Relaxed crystal structures

BaSm5Al3Si9ON20 (P1), relaxed in r2SCAN:
{"group": "P1", "cell": {"a": 6.144, "b": 9.511, "c": 9.514, "alpha": 60.06, "beta": 89.88, "gamma": 89.75}, "sites": [["Ba", "1a", -0.0027, -0.0027, 0.0063], ["Sm", "1a", 0.4957, 0.7513, 0.9984], ["Sm", "1a", 0.4954, 0.3364, 0.333], ["Sm", "1a", 0.5, 0.0014, 0.247], ["Sm", "1a", 0.5, 0.2492, 0.7491], ["Sm", "1a", 0.5015, 0.665, 0.6657], ["Al", "1a", 0.2542, 0.6065, 0.3849], ["Al", "1a", 0.2548, 0.0098, 0.6033], ["Al", "1a", 0.7418, 0.3946, 0.9898], ["Si", "1a", 0.0018, 0.4699, 0.7119], ["Si", "1a", 0.0079, 0.8195, 0.4642], ["Si", "1a", 0.0121, 0.7162, 0.8157], ["Si", "1a", 0.2474, 0.3925, 0.0055], ["Si", "1a", 0.7488, 0.9923, 0.6066], ["Si", "1a", 0.7491, 0.609, 0.3971], ["Si", "1a", 0.9854, 0.1823, 0.282], ["Si", "1a", 0.9906, 0.2866, 0.5282], ["Si", "1a", 0.9948, 0.5322, 0.1807], ["O", "1a", 0.5041, 0.0009, 0.9976], ["N", "1a", 0.0014, 0.521, 0.9971], ["N", "1a", 0.0765, 0.6683, 0.6634], ["N", "1a", 0.2063, 0.3563, 0.8446], ["N", "1a", 0.2097, 0.8144, 0.3469], ["N", "1a", 0.2108, 0.8406, 0.8097], ["N", "1a", 0.2406, 0.2233, 0.1969], ["N", "1a", 0.2473, 0.2147, 0.5737], ["N", "1a", 0.2484, 0.5783, 0.21], ["N", "1a", 0.4833, 0.4924, 0.9914], ["N", "1a", 0.5133, 0.0036, 0.5071], ["N", "1a", 0.5135, 0.5103, 0.4839], ["N", "1a", 0.7476, 0.4239, 0.7862], ["N", "1a", 0.7558, 0.7782, 0.418], ["N", "1a", 0.7568, 0.8009, 0.7761], ["N", "1a", 0.7895, 0.1876, 0.1564], ["N", "1a", 0.7896, 0.1521, 0.6428], ["N", "1a", 0.7911, 0.6458, 0.2003], ["N", "1a", 0.9195, 0.3342, 0.3296], ["N", "1a", 0.9905, 0.0008, 0.478], ["N", "1a", 0.9903, 0.481, 0.5172]]}
